Relaxed point defects in CoGa4Al (I4/mcm)

Each is one defect in a periodic cell, named by the atoms that it adds and removes. Nearby atoms may have rearranged, and its site needn't be the most stable one. Unless it was free, the lattice is the bulk crystal's, which may come from another functional.

One Co vacancy (Al10Co9Ga40), relaxed in r2SCAN:
59
Lattice="0 0 9.33 -9.4238 -3.1413 -4.665 3.1413 -9.4238 4.665" pbc="T T T"
Ga -8.441 -5.381 -3.33
Ga -7.233 -4.137 -1.359
Ga -5.25 -2.117 -1.376
Al -6.265 -6.302 0.001
Al -3.153 -3.172 -0.009
Al 0 0 0.143
Ga -4.043 -11.582 1.335
Ga -7.272 -4.106 1.337
Ga -5.352 -2.206 1.293
Ga -2.24 -0.983 1.335
Ga -5.283 -8.427 1.355
Ga -2.132 -7.279 1.373
Ga -4.151 -5.286 1.373
Ga -1 -4.138 1.355
Co -3.134 -9.419 2.329
Co -6.288 -6.278 2.328
Co 0.006 -6.287 2.328
Co -3.148 -3.146 2.329
Ga -5.287 -10.374 3.306
Ga -0.928 -8.479 3.345
Ga -7.307 -8.391 3.289
Ga -4.098 -7.241 3.332
Ga -8.458 -5.296 3.318
Ga -2.184 -5.324 3.332
Ga 1.025 -4.174 3.289
Ga -5.355 -4.086 3.345
Ga -0.996 -2.191 3.306
Al 0 0 4.533
Al -3.122 -9.406 4.666
Al -6.252 -6.294 4.656
Al -0.031 -6.271 4.656
Al -3.161 -3.159 4.666
Ga -5.318 -10.413 6.002
Ga -7.218 -8.493 5.958
Ga -0.997 -8.424 6.02
Ga -4.138 -7.292 6.038
Ga 2.158 -7.184 6
Ga -2.144 -5.273 6.038
Ga -5.286 -4.141 6.02
Ga 0.935 -4.072 5.958
Ga -0.964 -2.152 6.002
Co -3.146 -9.429 6.993
Co -6.277 -6.289 6.994
Co -0.005 -6.276 6.994
Co -3.137 -3.136 6.993
Co 0 0 6.998
Ga -4.128 -11.6 7.983
Ga -1.032 -10.448 7.954
Ga -5.338 -8.496 8.01
Ga 0.95 -8.428 7.971
Ga -2.182 -7.239 7.997
Ga -4.1 -5.326 7.997
Ga -0.945 -4.069 8.01
Ga -2.155 -0.965 7.983
Al -3.13 -9.393 9.321
Al -0.018 -6.263 9.331
Ga -0.931 -10.359 10.623
Ga 0.99 -8.459 10.667
Ga 2.176 -7.269 12.647

One Ga vacancy (Al10Co10Ga39), relaxed in r2SCAN:
59
Lattice="0 0 9.33 -9.4238 -3.1413 -4.665 3.1413 -9.4238 4.665" pbc="T T T"
Ga -8.417 -5.315 -3.338
Ga -7.26 -4.149 -1.335
Ga -5.314 -2.176 -1.306
Al -6.269 -6.366 0.034
Al -3.159 -3.148 -0.003
Al 0.005 -0.015 0.014
Ga -0.891 -4.024 1.225
Ga -7.247 -4.102 1.319
Ga -5.301 -2.128 1.35
Ga -4.126 -11.584 1.381
Ga -2.216 -7.223 1.367
Ga -4.081 -5.354 1.374
Ga -2.185 -0.976 1.352
Co -3.069 -9.503 2.336
Ga -4.711 -7.851 2.342
Co 0.006 -6.26 2.345
Co -6.351 -6.199 2.343
Co -3.13 -3.135 2.329
Ga -2.024 -5.161 3.233
Ga -5.337 -10.348 3.307
Ga -7.204 -8.478 3.313
Ga -0.986 -8.437 3.29
Ga -8.408 -5.251 3.319
Ga -5.294 -4.117 3.298
Ga 0.969 -4.103 3.328
Ga -0.951 -2.161 3.325
Al -3.149 -9.332 4.645
Al -6.263 -12.555 4.681
Al -6.19 -6.287 4.654
Al 0.002 -6.28 4.672
Al -3.143 -3.124 4.665
Ga -2.237 -5.37 5.935
Ga -5.291 -10.406 5.973
Ga -0.967 -8.455 6.019
Ga -7.28 -8.416 5.98
Ga -5.303 -4.108 6.042
Ga -0.956 -2.177 6.032
Ga 2.03 -7.4 6.113
Ga -4.049 -7.189 6.108
Ga 0.991 -4.122 6.055
Co -6.283 -12.547 7.017
Co -3.146 -9.414 6.999
Co 3.133 -9.423 7.014
Co -6.274 -6.288 7.011
Co 0.002 -6.299 7
Co -3.135 -3.153 6.991
Ga -5.37 -8.513 7.907
Ga -1.033 -4.178 7.9
Ga -4.115 -11.595 7.967
Ga -1 -10.385 8.018
Ga -2.142 -7.282 8.03
Ga -4.124 -5.298 8.037
Ga -2.181 -0.959 7.976
Ga 0.895 -8.535 8.118
Al 0.001 -6.281 9.338
Al -3.225 -9.414 9.355
Ga -1.011 -10.448 10.69
Ga 1.037 -8.383 10.775
Ga 2.245 -7.187 12.736

One Al vacancy (Al9Co10Ga40), relaxed in r2SCAN:
59
Lattice="0 0 9.33 -9.4238 -3.1413 -4.665 3.1413 -9.4238 4.665" pbc="T T T"
Ga -8.477 -5.164 -3.362
Ga -7.244 -4.103 -1.362
Ga -5.348 -2.182 -1.385
Al -6.294 -6.283 0
Al -3.172 -3.08 0
Ga -4.26 -11.618 1.303
Ga -5.289 -8.444 1.344
Ga -2.178 -7.26 1.337
Ga -4.105 -5.305 1.337
Ga -0.994 -4.121 1.344
Ga -2.023 -0.947 1.303
Ga -7.244 -4.103 1.362
Ga -5.348 -2.182 1.385
Co -3.143 -9.422 2.332
Co -6.281 -6.28 2.333
Co -0.002 -6.285 2.333
Co -3.139 -3.143 2.332
Co 0 0 2.383
Ga -5.32 -10.385 3.303
Ga -7.242 -8.489 3.28
Ga -0.98 -8.43 3.321
Ga -4.119 -7.246 3.328
Ga -2.164 -5.319 3.328
Ga -5.303 -4.135 3.321
Ga 0.959 -4.076 3.28
Ga -0.962 -2.18 3.303
Ga -8.477 -5.164 3.362
Al -3.14 -9.436 4.665
Al -6.344 -6.313 4.665
Al 0.061 -6.252 4.665
Al -3.142 -3.129 4.665
Al 0 0 4.665
Ga -5.32 -10.385 6.027
Ga -0.98 -8.43 6.009
Ga 2.194 -7.401 5.968
Ga -4.119 -7.246 6.002
Ga -2.164 -5.319 6.002
Ga -5.303 -4.135 6.009
Ga -0.962 -2.18 6.027
Ga -7.242 -8.489 6.05
Ga 0.959 -4.076 6.05
Co 0 0 6.947
Co -3.143 -9.422 6.998
Co -6.281 -6.28 6.997
Co -0.002 -6.285 6.997
Co -3.139 -3.143 6.998
Ga -0.935 -10.383 7.945
Ga -4.26 -11.618 8.027
Ga 0.961 -8.462 7.968
Ga -5.289 -8.444 7.986
Ga -2.178 -7.26 7.993
Ga -4.105 -5.305 7.993
Ga -0.994 -4.121 7.986
Ga -2.023 -0.947 8.027
Al -3.11 -9.485 9.33
Al 0.012 -6.282 9.33
Ga -0.935 -10.383 10.715
Ga 0.961 -8.462 10.692
Ga 2.194 -7.401 12.692
